Relaxed structures from a DFT study of an adlayer of iPr-amd on Ni/Si-terminated NiSi(010) (axes b < a < c)

They can include metastable forms and reference structures, such as a clean host or a free molecule. Learned potentials proposed many of the starting structures, and made any amorphous part.

A slab (C32H68N8Ni60Si60), relaxed in rev-vdW-DF2 with the first 48 atoms held:
228
Lattice="15.2252 0 0 -4.7476 11.3801 0 0 0 25" pbc="T T F"
Ni 6.304 1.151 6
Ni 13.917 1.151 6
Ni 0.941 2.584 6
Ni 8.554 2.584 6
Si 3.21 2.788 6
Si 10.822 2.788 6
Si -1.292 3.429 6
Si 6.32 3.429 6
Ni 2.184 4.944 6
Ni 9.797 4.944 6
Ni 4.434 6.378 6
Ni 12.046 6.378 6
Si -0.91 6.582 6
Si 6.702 6.582 6
Si 2.2 7.222 6
Si 9.813 7.222 6
Ni -1.936 8.738 6
Ni 5.677 8.738 6
Ni 0.314 10.171 6
Ni 7.926 10.171 6
Si 2.582 10.375 6
Si 10.195 10.375 6
Si -1.92 11.015 6
Si 5.693 11.015 6
Si 4.785 0.365 7.682
Si 12.397 0.365 7.682
Si 0.283 1.005 7.682
Si 7.895 1.005 7.682
Ni 2.552 1.209 7.682
Ni 10.164 1.209 7.682
Ni 4.801 2.643 7.682
Ni 12.414 2.643 7.682
Si 0.665 4.158 7.682
Si 8.277 4.158 7.682
Si 3.775 4.798 7.682
Si 11.388 4.798 7.682
Ni -1.569 5.003 7.682
Ni 6.044 5.003 7.682
Ni 0.681 6.436 7.682
Ni 8.294 6.436 7.682
Si 4.157 7.952 7.682
Si 11.77 7.952 7.682
Si -0.345 8.592 7.682
Si 7.268 8.592 7.682
Ni 1.924 8.796 7.682
Ni 9.537 8.796 7.682
Ni -3.439 10.229 7.682
Ni 4.174 10.229 7.682
Si 3.199 2.8 9.34
Si 10.811 2.789 9.344
Si -1.298 3.37 9.309
Si 6.305 3.386 9.326
Ni 2.175 4.953 9.329
Ni 9.782 4.952 9.322
Si -0.934 6.621 9.318
Si 6.676 6.62 9.32
Ni -1.944 8.741 9.338
Ni 5.665 8.739 9.348
Ni 6.303 1.126 9.372
Ni 13.911 1.12 9.365
Ni 0.942 2.573 9.384
Ni 8.552 2.577 9.39
Ni 4.406 6.384 9.372
Ni 12.016 6.381 9.365
Si 2.223 7.249 9.355
Si 9.823 7.243 9.352
Ni 0.309 10.158 9.405
Ni 7.916 10.155 9.409
Si 2.588 10.333 9.375
Si 10.194 10.337 9.368
Si -1.935 11.012 9.367
Si 5.676 11.01 9.37
Ni -1.63 4.982 10.851
Ni 5.984 5.001 10.891
Si 4.788 0.418 11.008
Si 12.421 0.414 11.02
Si 0.334 0.927 10.995
Si 7.955 0.922 10.995
Si 0.682 4.233 11.003
Si 8.298 4.242 11.005
Ni 0.704 6.458 10.959
Ni 8.291 6.466 10.973
Si 11.832 7.981 11.046
Ni 2.584 1.212 11.079
Ni 10.206 1.198 11.093
Ni 4.733 2.688 11.072
Ni 12.356 2.678 11.069
Si 3.66 4.807 11.102
Si 11.28 4.786 11.078
Si 4.239 7.974 11.08
Si -0.365 8.563 11.095
Si 7.222 8.575 11.12
Ni 1.982 8.775 11.119
Ni 9.583 8.777 11.099
Ni -3.456 10.224 11.099
Ni 4.161 10.216 11.116
Ni 0.866 2.561 12.438
Ni 8.489 2.562 12.427
Ni 6.348 1.109 12.476
Ni 13.978 1.104 12.504
Si -1.204 3.435 12.509
Si 6.418 3.422 12.491
Ni 4.427 6.32 12.545
Ni 12.05 6.315 12.499
Si -0.921 6.461 12.532
Ni 0.384 10.172 12.486
Ni 8.025 10.17 12.499
Si -1.75 10.875 12.518
Si 5.887 10.852 12.509
Si 6.685 6.509 12.583
Si 2.296 7.139 12.617
Si 9.92 7.133 12.573
Si 3.085 2.9 12.68
Si 10.712 2.892 12.68
Ni -1.966 8.645 12.743
Ni 9.646 4.916 12.83
Ni 5.64 8.644 12.838
Ni 1.992 4.923 12.862
Si 2.631 10.413 12.913
Si 10.278 10.396 12.924
H 5.031 1.595 13.986
H 12.639 1.587 13.979
N 3.507 2.856 14.448
N 11.128 2.859 14.452
H -0.844 7.581 14.631
N -2.53 8.72 14.652
N 3.137 10.241 14.722
N 10.84 10.198 14.728
N 9.635 4.582 14.821
N 5.026 8.786 14.754
H 14.267 0.359 14.914
H 6.63 0.462 14.88
C 12.152 1.921 14.927
C 4.558 1.954 14.93
N 1.969 4.529 14.853
H 6.811 7.825 14.913
H 3.082 0.403 15.033
H 10.679 0.355 14.95
H 8.872 1.414 14.952
H 8.046 5.837 14.984
H 0.347 5.729 15.087
H 12.146 6.285 15.093
H 4.468 6.353 15.083
H 1.154 1.458 15.162
H -1.008 2.532 15.227
H 6.618 2.632 15.168
H 10.124 7.182 15.209
C 2.803 3.631 15.326
C 10.439 3.666 15.315
C -3.465 9.353 15.317
C 4.014 9.369 15.344
H 7.535 11.182 15.339
H 6.077 5.739 15.422
H 2.255 7.199 15.392
C -1.593 7.838 15.395
H -0.054 11.221 15.393
C 11.584 0.63 15.505
C 4.006 0.676 15.559
H -1.521 5.684 15.629
C 5.928 7.912 15.566
C 10.221 11.243 15.609
C 2.599 11.366 15.569
C 13.249 2.64 15.731
C 5.652 2.744 15.675
H 5.417 3.813 15.654
C 8.834 5.491 15.675
C 5.347 6.493 15.733
H 13.046 3.716 15.774
C 1.145 5.366 15.756
C -2.239 6.497 15.773
C 8.442 0.993 15.875
C 0.765 0.908 16.035
C 9.652 6.706 16.082
H 0.241 8.734 16.1
C 1.939 6.568 16.238
H 9.234 0.517 16.466
H 8.038 1.816 16.477
C -0.771 8.564 16.483
H 1.607 0.45 16.566
H 11.338 0.692 16.577
H 3.791 0.757 16.636
H 9.005 7.452 16.56
H 8.802 9.904 16.632
H 0.3 1.624 16.724
H 5.777 2.454 16.729
H 0.07 3.704 16.718
H 7.659 3.945 16.712
H -1.183 9.546 16.739
H 13.347 2.273 16.764
C 2.997 3.398 16.81
C 10.614 3.452 16.804
H 2.837 6.247 16.78
H 5.056 6.275 16.775
H 10.434 6.434 16.803
H -2.604 6.451 16.811
C 3.716 9.034 16.793
C -3.591 9.122 16.815
H 6.54 9.615 16.795
C 9.389 10.809 16.83
C 8.111 4.924 16.91
H 1.336 7.17 16.926
C 6.472 8.522 16.874
H 1.155 10.265 16.868
C 1.855 11.104 16.896
H 11.407 2.745 17.034
H 3.876 2.799 17.026
C 0.445 4.704 16.958
H 4.095 8.045 17.035
H 7.485 8.142 17.05
H 2.643 9.006 16.958
H 13.434 0.234 17.067
H 6.015 0.621 17.118
H 10.609 8.855 17.065
H 2.134 2.87 17.228
H 9.692 3.055 17.24
H -0.416 5.324 17.24
H 7.3 5.614 17.176
H -2.958 8.307 17.151
H 3.106 4.349 17.344
H 10.85 4.399 17.307
H -0.695 7.975 17.411
H -3.314 10.009 17.399
H 4.163 9.752 17.494
H 9.99 10.659 17.733
H 2.54 10.974 17.741
H 1.083 4.641 17.847
H 8.758 4.849 17.792
H 5.891 8.274 17.77

A slab (C32H68N8Ni60Si60), relaxed in rev-vdW-DF2 with the first 48 atoms held:
228
Lattice="15.2252 0 0 -4.7476 11.3801 0 0 0 25" pbc="T T F"
Ni 6.304 1.151 6
Ni 13.917 1.151 6
Ni 0.941 2.584 6
Ni 8.554 2.584 6
Si 3.21 2.788 6
Si 10.822 2.788 6
Si -1.292 3.429 6
Si 6.32 3.429 6
Ni 2.184 4.944 6
Ni 9.797 4.944 6
Ni 4.434 6.378 6
Ni 12.046 6.378 6
Si -0.91 6.582 6
Si 6.702 6.582 6
Si 2.2 7.222 6
Si 9.813 7.222 6
Ni -1.936 8.738 6
Ni 5.677 8.738 6
Ni 0.314 10.171 6
Ni 7.926 10.171 6
Si 2.582 10.375 6
Si 10.195 10.375 6
Si -1.92 11.015 6
Si 5.693 11.015 6
Si 4.785 0.365 7.682
Si 12.397 0.365 7.682
Si 0.283 1.005 7.682
Si 7.895 1.005 7.682
Ni 2.552 1.209 7.682
Ni 10.164 1.209 7.682
Ni 4.801 2.643 7.682
Ni 12.414 2.643 7.682
Si 0.665 4.158 7.682
Si 8.277 4.158 7.682
Si 3.775 4.798 7.682
Si 11.388 4.798 7.682
Ni -1.569 5.003 7.682
Ni 6.044 5.003 7.682
Ni 0.681 6.436 7.682
Ni 8.294 6.436 7.682
Si 4.157 7.952 7.682
Si 11.77 7.952 7.682
Si -0.345 8.592 7.682
Si 7.268 8.592 7.682
Ni 1.924 8.796 7.682
Ni 9.537 8.796 7.682
Ni -3.439 10.229 7.682
Ni 4.174 10.229 7.682
Ni 8.549 2.552 9.343
Ni 9.796 4.902 9.302
Si 6.635 6.593 9.286
Si 2.159 7.178 9.338
Si 9.883 7.189 9.261
Ni 5.664 8.766 9.348
Ni 0.312 10.175 9.349
Si 10.21 10.378 9.346
Ni 6.299 1.122 9.43
Ni 13.933 1.161 9.403
Ni 0.926 2.596 9.373
Si 3.212 2.696 9.425
Si 10.818 2.733 9.377
Si -1.351 3.443 9.383
Si 6.279 3.391 9.371
Ni 2.177 4.903 9.398
Ni 4.406 6.345 9.351
Ni 12.061 6.357 9.362
Si -0.911 6.6 9.364
Ni -1.93 8.748 9.41
Ni 7.928 10.199 9.374
Si 2.596 10.38 9.355
Si -1.935 11.04 9.421
Si 5.675 11.047 9.361
Ni 8.321 6.428 10.763
Si 8.235 4.163 10.938
Si 4.122 7.988 10.932
Si 7.345 8.609 10.932
Ni 9.544 8.751 10.943
Si 0.415 0.993 11.013
Si 7.981 1.024 11.046
Si 0.54 4.238 10.987
Si 3.846 4.706 10.985
Si 11.325 4.816 11.021
Si 11.698 7.939 11.013
Ni 1.936 8.798 10.982
Si 4.788 0.261 11.138
Si 12.386 0.371 11.063
Ni 12.319 2.7 11.117
Ni -1.637 5.024 11.093
Ni 6.092 4.954 11.051
Ni 0.611 6.501 11.104
Si -0.282 8.686 11.085
Ni -3.477 10.208 11.115
Ni 4.228 10.242 11.083
Ni 10.207 1.125 11.19
Ni 4.75 2.602 11.179
Ni 2.626 1.129 11.309
Ni 13.938 1.256 12.34
Ni 2.163 4.927 12.37
Ni 4.499 6.349 12.39
Ni 5.703 8.562 12.388
Si 9.69 10.494 12.368
Ni 6.318 1.165 12.495
Ni 0.858 2.667 12.494
Ni 9.632 4.988 12.508
Si 6.857 6.665 12.481
Si 2.376 7.14 12.496
Ni -1.936 8.497 12.483
Si 2.46 10.494 12.454
Ni 8.343 2.676 12.593
Si 10.542 2.927 12.558
Ni 11.857 6.375 12.564
Si -1.337 3.47 12.733
Si 9.685 7.224 12.73
Si -1.863 10.723 12.719
Si 6.2 10.663 12.692
Si 3.127 2.912 12.819
Si 6.162 3.419 12.832
Si -1.036 6.45 12.792
Ni 0.311 10.13 12.925
Ni 8.204 8.973 13.207
H -3.933 9.677 13.91
H 4.144 11.203 13.892
H 0.599 2.461 14.331
H 11.778 2.781 14.301
H 7.255 5.238 14.31
N 13.431 3.954 14.5
N 5.559 4.096 14.503
N -0.52 5.9 14.546
H 0.563 7.638 14.54
N -2.169 10.495 14.519
N 6.03 10.766 14.544
H 4.601 8.766 14.612
N 3.496 2.985 14.71
H 0.531 0.566 14.784
H 2.216 5.688 14.802
H 2.983 9.381 14.836
C -3.492 9.957 14.888
C 4.587 10.909 14.862
N 0.09 10.471 14.952
H 13.406 1.252 15.053
H 5.899 1.618 15.081
H 1.097 3.969 15.146
C 6.548 5.017 15.137
H 6.475 7.204 15.08
N 7.838 9.399 15.131
H 2.47 1.282 15.201
C 12.38 3.144 15.167
C 4.49 3.722 15.229
C -1.143 4.901 15.191
H 4.889 6.445 15.159
C 4.017 9.509 15.182
H 2.065 10.899 15.152
H 8.207 1.32 15.316
C 1.058 2.885 15.255
C 0.39 6.829 15.276
H 11.12 7.89 15.302
H -2.398 8.168 15.272
H 9.778 10.832 15.29
C -1.147 10.508 15.414
C -4.39 11.071 15.418
H 11.223 4.947 15.54
C 5.92 6.375 15.538
H 8.605 6.816 15.511
C 6.784 10.103 15.476
C 2.435 2.321 15.557
C 1.758 6.242 15.636
C -3.34 8.611 15.617
H 9.73 8.957 15.585
H 7.832 3.39 15.705
C 9.022 0.736 15.764
H 9.899 1.394 15.799
C 12.876 1.854 15.81
C 1.197 10.983 15.808
H 2.439 7.072 15.89
C 5.773 1.096 16.044
H 10.414 3.443 15.99
C 11.386 3.958 16
H 12.007 1.277 16.148
H 0.358 2.618 16.056
C 8.805 8.876 16.144
C 7.424 4.297 16.171
H 4.057 9.235 16.244
H 4.781 1.333 16.428
C 8.684 7.39 16.444
H 8.274 4.93 16.453
H 1.696 5.588 16.52
C -0.204 7.492 16.527
H 0.059 8.544 16.494
H -4.216 11.345 16.468
H 5.908 6.555 16.624
H -1.292 7.422 16.567
H 13.544 1.999 16.674
C 4.396 4.173 16.668
C -1.099 4.805 16.698
H -3.336 8.681 16.715
H 8.744 0.485 16.798
H 6.52 1.481 16.752
H 3.378 4.482 16.902
H 5.04 5.015 16.878
H 1.854 9.197 16.92
C 6.349 10.18 16.929
C -1.489 10.556 16.889
H -1.356 3.799 17.029
H 9.602 7.065 16.962
H 5.315 10.488 17.04
H -2.533 10.821 17.05
C 2.479 2.244 17.104
H 6.891 4.013 17.088
H 11.682 4.086 17.05
H -0.096 5.029 17.07
H 7.836 7.16 17.101
C 1.569 10.238 17.104
H -1.796 5.508 17.171
H 1.729 1.486 17.368
H 4.693 3.372 17.354
H 6.464 9.201 17.409
H -1.315 9.585 17.367
H 9.008 10.713 17.379
H -0.871 11.287 17.414
H 0.202 7.072 17.46
C 9.06 9.622 17.471
H 2.451 10.74 17.529
H 6.954 10.909 17.482
H 3.421 1.933 17.559
H 2.15 3.176 17.582
H 10.084 9.371 17.787
H 0.794 10.251 17.88
H 8.392 9.302 18.281
